Relaxed surfaces of ZnN2O6 (R-3)

Miller indices refer to the conventional cell with roughly a = 4.8 Å, c = 15.9 Å. A slab's termination, or an adsorbate's site, needn't be the most stable one. Unless it was free, the lattice is the bulk crystal's, which may come from another functional.

A (0001) slab (6 N, 18 O and 3 Zn atoms), relaxed in r2SCAN+rVV10:
27
Lattice="4.6859 0 0 -2.3429 4.0581 0 0 0 26.3882" pbc="T T F"
N 0 0 6.975
O -0.601 1.097 6.964
O 1.693 2.989 6.964
O -1.092 4.03 6.964
Zn 0 2.705 8.142
O 2.948 0.257 9.324
O 1.092 1.377 9.324
N 2.343 1.353 9.314
O 2.99 2.424 9.324
O -0.646 1.634 12.015
N 0 2.705 12.026
O 1.251 2.682 12.015
O -0.605 3.801 12.015
Zn 2.343 1.353 13.194
N 0 0 14.363
O 3.435 0.024 14.373
O 0.646 1.072 14.373
O 2.948 2.963 14.373
O 1.696 0.281 17.064
O 3.594 1.328 17.064
N 2.343 1.353 17.074
O 1.738 2.448 17.064
Zn 0 0 18.246
O 0.601 1.608 19.424
O -1.251 2.733 19.424
N 0 2.705 19.414
O 0.65 3.775 19.424

A (10-17) slab (12 N, 36 O and 6 Zn atoms), relaxed in r2SCAN+rVV10:
54
Lattice="4.6859 0 0 -2.3429 10.7291 0 0 0 25.2981" pbc="T T F"
O 0.802 0.704 7.011
O 3.509 1.503 7.419
N 0.07 1.601 7.487
O 1.766 8.065 7.599
O 0.596 2.618 7.999
O -1.018 8.936 8.141
N 2.39 8.941 8.141
Zn 0.035 10.622 8.2
O 2.975 4.392 8.826
O 1.818 9.907 8.766
O 1.078 5.315 9.322
N 2.328 5.332 9.345
Zn -0.022 3.603 9.719
O 1.689 0.869 9.819
O 2.933 6.296 9.862
N 2.319 1.875 10.239
O 3.567 1.88 10.204
O 1.686 2.841 10.705
O 0.642 7.96 10.785
O -1.252 8.89 11.278
N -0.001 8.9 11.306
O -0.607 4.447 11.546
Zn 2.342 7.162 11.668
O 0.606 9.866 11.82
N -0.007 5.414 12.062
O 1.244 5.436 12.088
O -0.659 6.349 12.582
O 0.659 0.814 12.716
N 0.007 1.748 13.236
O 3.442 1.727 13.21
O 1.736 8.026 13.478
Zn 2.344 0.001 13.63
O 0.607 2.716 13.753
O -1.091 9.002 14.02
N 2.344 8.992 13.992
O 1.701 9.932 14.513
O 3 4.321 14.593
O 1.119 5.283 15.094
N 2.367 5.288 15.059
O 1.753 0.867 15.436
O 2.997 6.294 15.479
Zn 0.022 3.56 15.579
N 2.358 1.831 15.953
O 3.608 1.848 15.976
O 1.711 2.771 16.472
O 0.525 7.985 16.532
Zn 2.308 7.27 17.098
O -1.325 8.956 17.157
N -0.047 8.951 17.157
O -0.596 4.545 17.299
O 0.577 9.827 17.699
N -0.07 5.562 17.811
O 1.177 5.66 17.88
O -0.802 6.458 18.287
